Relaxed structures: Sr2AlTaO6

In Sr2AlTaO6, one Ta atom in 4 was replaced by Lu or Pt. All runs used one cell of 40 atoms, in which the atoms and the lattice relaxed.

Lu substituting for Ta in Sr2AlTaO6 (Fm-3m), 1 in 4, spin-polarized, relaxed in r2SCAN (VASP):
{"group": "Pm-3m", "cell": {"a": 7.865}, "sites": [["Al", "1a", 0, 0, 0], ["Al", "3c", 0, 0.5, 0.5], ["Lu", "1b", 0.5, 0.5, 0.5], ["O", "6e", 0, 0, 0.2459], ["O", "6f", 0.2292, 0.5, 0.5], ["O", "12h", 0, 0.2522, 0.5], ["Sr", "8g", 0.2504, 0.2504, 0.2504], ["Ta", "3d", 0, 0, 0.5]]}

Lu substituting for Ta in Sr2AlTaO6 (Fm-3m), 1 in 4, spin-polarized, relaxed in PBEsol (VASP) (doubtful):
{"group": "Pm-3m", "cell": {"a": 7.844}, "sites": [["Al", "1a", 0, 0, 0], ["Al", "3c", 0, 0.5, 0.5], ["Lu", "1b", 0.5, 0.5, 0.5], ["O", "6e", 0, 0, 0.2458], ["O", "6f", 0.2304, 0.5, 0.5], ["O", "12h", 0, 0.2523, 0.5], ["Sr", "8g", 0.2514, 0.2514, 0.2514], ["Ta", "3d", 0, 0, 0.5]]}

Pt substituting for Ta in Sr2AlTaO6 (Fm-3m), 1 in 4, spin-polarized, relaxed in r2SCAN (VASP):
{"group": "Pm-3m", "cell": {"a": 7.781}, "sites": [["Al", "1a", 0, 0, 0], ["Al", "3c", 0, 0.5, 0.5], ["O", "6e", 0, 0, 0.2459], ["O", "6f", 0.2457, 0.5, 0.5], ["O", "12h", 0, 0.2555, 0.5], ["Pt", "1b", 0.5, 0.5, 0.5], ["Sr", "8g", 0.2528, 0.2528, 0.2528], ["Ta", "3d", 0, 0, 0.5]]}

Pt substituting for Ta in Sr2AlTaO6 (Fm-3m), 1 in 4, spin-polarized, relaxed in PBEsol (VASP):
{"group": "Pm-3m", "cell": {"a": 7.763}, "sites": [["Al", "1a", 0, 0, 0], ["Al", "3c", 0, 0.5, 0.5], ["O", "6e", 0, 0, 0.2459], ["O", "6f", 0.2464, 0.5, 0.5], ["O", "12h", 0, 0.2556, 0.5], ["Pt", "1b", 0.5, 0.5, 0.5], ["Sr", "8g", 0.2528, 0.2528, 0.2528], ["Ta", "3d", 0, 0, 0.5]]}
